Relaxed surfaces of TaAlO4 (C2/m)

Miller indices refer to the conventional cell with roughly a = 12.1 Å, b = 3.8 Å, c = 6.5 Å, beta = 107.6°. A slab's termination, or an adsorbate's site, needn't be the most stable one. Unless it was free, the lattice is the bulk crystal's, which may come from another functional.

A (001) slab (4 Al, 16 O and 4 Ta atoms), relaxed in r2SCAN:
24
Lattice="3.7785 0 0 -1.8893 6.0655 0 0 0 25.5366" pbc="T T F"
O 0 0.048 7.389
O 0 3.857 7.511
O 1.889 2.302 7.645
Al 1.889 4.32 7.771
Ta 0 1.805 8.019
O 1.889 4.392 9.559
O 0 1.676 9.817
Ta 1.889 4.251 11.353
O 0 3.759 11.534
Al 0 1.809 11.645
O 1.889 2.174 11.889
O 1.889 6.052 11.932
O 0 1.929 13.648
O 1.889 4.117 13.604
Al 1.889 2.295 13.892
O 1.889 0.345 14.003
Ta 1.889 5.918 14.184
O 1.889 2.428 15.719
O 1.889 5.777 15.978
Ta 1.889 2.298 17.517
Al 1.889 5.849 17.765
O 0 1.801 17.891
O 1.889 0.247 18.026
O 1.889 4.055 18.148

A (40-1) slab (8 Al, 32 O and 8 Ta atoms), relaxed in r2SCAN:
48
Lattice="3.7785 0 0 1.8893 12.4876 0 0 0 26.0483" pbc="T T F"
O 3.779 2.305 7.435
O 1.889 4.366 7.385
Ta 3.779 4.408 7.937
O 3.779 6.247 8.233
O 1.889 8.46 8.243
O 1.889 11.983 8.411
Al 3.779 7.988 8.647
Al 1.889 10.208 8.71
Ta 3.779 1.278 8.932
O 3.779 9.991 8.914
O 1.889 1.374 9.519
O 3.779 3.659 9.619
O 3.779 7.937 10.487
O 1.889 10.071 10.575
O 3.779 1.538 11.132
Ta 3.779 10.142 11.077
Al 3.779 3.482 11.43
O 3.779 11.91 11.415
Al 1.889 1.248 11.456
O 3.779 5.291 11.695
O 1.889 3.199 11.753
Ta 3.779 7.03 12.154
O 1.889 7.16 12.66
O 3.779 9.239 12.718
O 1.889 1.169 13.331
O 3.779 3.247 13.388
Ta 1.889 3.377 13.894
O 3.779 7.208 14.296
O 1.889 5.116 14.354
Al 1.889 6.925 14.618
Al 3.779 9.159 14.592
O 3.779 10.985 14.634
O 1.889 8.869 14.916
Ta 1.889 0.265 14.971
O 3.779 0.336 15.474
O 1.889 2.47 15.562
O 1.889 6.749 16.43
O 3.779 9.034 16.529
O 1.889 0.416 17.134
Ta 1.889 9.129 17.116
Al 3.779 0.199 17.338
Al 1.889 2.419 17.401
O 1.889 10.911 17.638
O 3.779 1.947 17.806
O 1.889 4.16 17.816
Ta 1.889 5.999 18.111
O 1.889 8.102 18.613
O 3.779 6.041 18.663

A (110) slab (6 Al, 24 O and 6 Ta atoms), relaxed in r2SCAN:
36
Lattice="6.3529 0 0 -1.8732 6.1789 0 0 0 24.6582" pbc="T T F"
O 1.096 4.466 7.433
O 2.78 2.339 7.92
O 2.968 6.151 8.032
Al 2.764 4.295 8.132
O 4.577 3.945 8.227
Ta 4.548 1.719 8.495
O -0.001 2.287 8.893
Ta -0.026 4.499 8.89
O 1.663 0.118 9.206
Al 1.691 1.892 9.452
O 1.917 3.905 9.727
O 3.795 1.608 10.157
O -0.216 4.106 10.93
O 1.558 1.956 11.383
Al 1.628 3.934 11.594
O 1.747 5.711 11.933
Ta 3.479 1.323 12.116
O 3.38 3.596 12.061
Ta -1.247 4.175 12.542
O 5.205 1.901 12.597
O -1.388 5.965 12.725
Al 0.604 1.564 13.064
O 0.675 3.542 13.276
O 2.448 1.392 13.729
O 4.791 3.89 14.501
O 0.315 1.592 14.931
Al 0.541 3.606 15.206
O 0.569 5.38 15.452
Ta 2.259 0.998 15.768
O 2.233 3.21 15.765
Ta 4.037 3.779 16.163
O 4.009 1.552 16.431
Al 5.821 1.203 16.526
O 3.744 5.526 16.626
O -0.547 3.159 16.738
O 1.137 1.031 17.225

A (010) slab (12 Al, 48 O and 12 Ta atoms), relaxed in r2SCAN:
72
Lattice="6.4566 0 0 -2.7705 11.5573 0 0 0 24.3463" pbc="T T F"
O 4.249 0.686 7.135
O -0.563 10.871 7.135
O 0.379 1.592 7.242
O 3.307 9.965 7.242
O -0.693 3.955 7.411
O 4.379 7.602 7.411
Ta 2.141 1.23 7.594
Al 5.134 2.265 7.581
O 3.23 2.842 7.582
O 0.456 8.715 7.582
Al -1.448 9.293 7.581
Ta 1.545 10.328 7.594
Ta -0.313 4.506 9.134
Ta 4 7.051 9.134
O 3.981 5.126 9.245
O -0.295 6.431 9.245
O 1.45 4.017 9.291
O 2.237 7.54 9.291
O 2.245 1.192 9.406
O 5.001 2.62 9.379
Al 3.165 3.541 9.353
Al 0.521 8.016 9.353
O -1.314 8.938 9.379
O 1.441 10.365 9.406
O -0.623 4.106 11.119
O 4.309 7.452 11.119
Al 5.133 2.314 11.239
O 3.242 2.968 11.173
O 0.444 8.589 11.173
Al -1.447 9.244 11.239
O 0.338 1.607 11.349
O 3.348 9.95 11.349
O 4.304 0.691 11.429
Ta 2.09 1.186 11.405
Ta 1.596 10.371 11.405
O -0.618 10.867 11.429
Ta -0.247 4.593 12.942
O 3.995 5.088 12.917
O -0.309 6.469 12.917
Ta 3.933 6.965 12.942
O 1.505 4.172 12.998
O 2.181 7.386 12.998
Al 3.166 3.465 13.108
Al 0.52 8.092 13.108
O 2.466 1.673 13.227
O 5.057 2.81 13.173
O -1.371 8.747 13.173
O 1.22 9.884 13.227
O -0.402 4.586 14.94
O 4.088 6.971 14.94
Al 5.134 2.237 14.993
O 3.299 3.159 14.967
O 0.387 8.398 14.967
Al -1.448 9.32 14.993
O 4.318 0.653 15.101
O 0.394 1.761 15.055
O 3.293 9.796 15.055
O -0.632 10.905 15.101
Ta 2.156 1.273 15.212
Ta 1.53 10.285 15.212
O 5.07 2.937 16.765
Al 3.166 3.514 16.766
Ta -0.298 4.549 16.752
Ta 3.984 7.008 16.752
Al 0.52 8.043 16.766
O -1.383 8.621 16.765
O 2.536 1.823 16.935
O 1.15 9.734 16.935
O 1.464 4.186 17.105
O 2.222 7.371 17.105
O 4.05 5.092 17.211
O -0.364 6.465 17.211
